Relaxed structures: Sb(0001) on MgO(110) (rock salt structure)

The metal film is strained to fit the substrate, and the learned potential PET-MAD placed it. DFT then relaxed the substrate's upper half and the film's two nearest planes, with the rest of the film rigid.

The substrate's slab alone (48 Mg and 48 O atoms), relaxed in r2SCAN+rVV10:
96
Lattice="0 4.1952 0 -23.7318 0 0 0 0 30.3077" pbc="T T F"
O -20.768 2.1 5.5
O -17.802 2.1 5.5
O -14.835 2.1 5.5
O -11.869 2.1 5.5
O -8.902 2.1 5.5
O -5.936 2.1 5.5
O -2.969 2.1 5.5
O -0.003 2.1 5.5
Mg -20.768 0 5.569
Mg -17.801 0 5.569
Mg -14.835 0 5.569
Mg -11.868 0 5.569
Mg -8.902 0 5.569
Mg -5.935 0 5.569
Mg -2.969 0 5.569
Mg -0.003 0 5.569
O -22.25 0 6.916
O -19.284 0 6.916
O -16.317 0 6.916
O -13.351 0 6.916
O -10.384 0 6.916
O -7.418 0 6.916
O -4.452 0 6.916
O -1.485 0 6.916
Mg -22.25 2.097 6.871
Mg -19.283 2.097 6.871
Mg -16.317 2.097 6.871
Mg -13.35 2.097 6.871
Mg -10.384 2.097 6.871
Mg -7.417 2.097 6.871
Mg -4.451 2.097 6.871
Mg -1.484 2.097 6.871
Mg -20.765 0 8.44
Mg -17.799 0 8.44
Mg -14.832 0 8.44
Mg -11.866 0 8.44
Mg -8.899 0 8.44
Mg -5.933 0 8.44
Mg -2.966 0 8.44
Mg 0 0 8.44
O -20.765 2.098 8.44
O -17.799 2.098 8.44
O -14.832 2.098 8.44
O -11.866 2.098 8.44
O -8.899 2.098 8.44
O -5.933 2.098 8.44
O -2.966 2.098 8.44
O 0 2.098 8.44
O -22.25 0 9.888
O -19.283 0 9.888
O -16.317 0 9.888
O -13.35 0 9.888
O -10.384 0 9.888
O -7.417 0 9.888
O -4.451 0 9.888
O -1.484 0 9.888
Mg -22.25 2.098 9.87
Mg -19.283 2.098 9.87
Mg -16.317 2.098 9.87
Mg -13.35 2.098 9.87
Mg -10.384 2.098 9.87
Mg -7.417 2.098 9.87
Mg -4.451 2.098 9.87
Mg -1.484 2.098 9.87
O -20.767 2.098 11.402
O -17.801 2.098 11.402
O -14.834 2.098 11.402
O -11.868 2.098 11.402
O -8.901 2.098 11.402
O -5.935 2.098 11.402
O -2.968 2.098 11.402
O -0.002 2.098 11.402
Mg -20.767 0 11.456
Mg -17.801 0 11.456
Mg -14.834 0 11.456
Mg -11.868 0 11.456
Mg -8.901 0 11.456
Mg -5.935 0 11.456
Mg -2.968 0 11.456
Mg -0.002 0 11.456
Mg -22.25 2.098 12.739
Mg -19.284 2.098 12.739
Mg -16.317 2.098 12.739
Mg -13.351 2.098 12.739
Mg -10.385 2.098 12.739
Mg -7.418 2.098 12.739
Mg -4.452 2.098 12.739
Mg -1.485 2.098 12.739
O -22.25 0 12.82
O -19.284 0 12.82
O -16.317 0 12.82
O -13.351 0 12.82
O -10.385 0 12.82
O -7.418 0 12.82
O -4.452 0 12.82
O -1.485 0 12.82

The strained film alone (36 Sb atoms), relaxed in r2SCAN+rVV10:
36
Lattice="0 4.1952 0 -23.7318 0 0 0 0 30.3077" pbc="T T F"
Sb -16.071 0.791 14.943
Sb -8.161 0.791 14.943
Sb -0.25 0.791 14.943
Sb -20.026 2.888 14.943
Sb -12.116 2.888 14.943
Sb -4.205 2.888 14.943
Sb -18.685 0.791 16.432
Sb -10.775 0.791 16.432
Sb -2.864 0.791 16.432
Sb -22.641 2.888 16.432
Sb -14.73 2.888 16.432
Sb -6.82 2.888 16.432
Sb -21.096 0.791 18.747
Sb -13.185 0.791 18.747
Sb -5.275 0.791 18.747
Sb -17.14 2.888 18.747
Sb -9.23 2.888 18.747
Sb -1.319 2.888 18.747
Sb -15.822 0.791 20.257
Sb -7.911 0.791 20.257
Sb -0.001 0.791 20.257
Sb -19.777 2.888 20.257
Sb -11.867 2.888 20.257
Sb -3.956 2.888 20.257
Sb -18.459 0.791 22.528
Sb -10.548 0.791 22.528
Sb -2.638 0.791 22.528
Sb -22.414 2.888 22.528
Sb -14.504 2.888 22.528
Sb -6.593 2.888 22.528
Sb -21.096 0.791 24.038
Sb -13.185 0.791 24.038
Sb -5.275 0.791 24.038
Sb -17.14 2.888 24.038
Sb -9.23 2.888 24.038
Sb -1.319 2.888 24.038
